Relaxed crystal structures

CrPd2Cu (P4/mmm), relaxed in r2SCAN:
{"group": "P4/mmm", "cell": {"a": 3.959, "c": 3.571}, "sites": [["Cr", "1a", 0, 0, 0], ["Pd", "2e", 0, 0.5, 0.5], ["Cu", "1c", 0.5, 0.5, 0]]}

Ba2YCu2CoO7 (Ima2), relaxed in r2SCAN:
{"group": "Ima2", "cell": {"a": 24.015, "b": 5.502, "c": 5.469}, "sites": [["Y", "4a", 0, 0, 0], ["Ba", "8c", 0.1516, 0.0005, -0.0018], ["Cu", "8c", 0.065, 0.4996, -0.0003], ["Co", "4b", 0.25, 0.5577, 0.0299], ["O", "4b", 0.25, 0.6384, 0.3649], ["O", "8c", 0.0588, 0.2517, 0.2513], ["O", "8c", 0.0601, 0.7493, 0.7489], ["O", "8c", 0.1779, 0.4691, 0.9893]]}
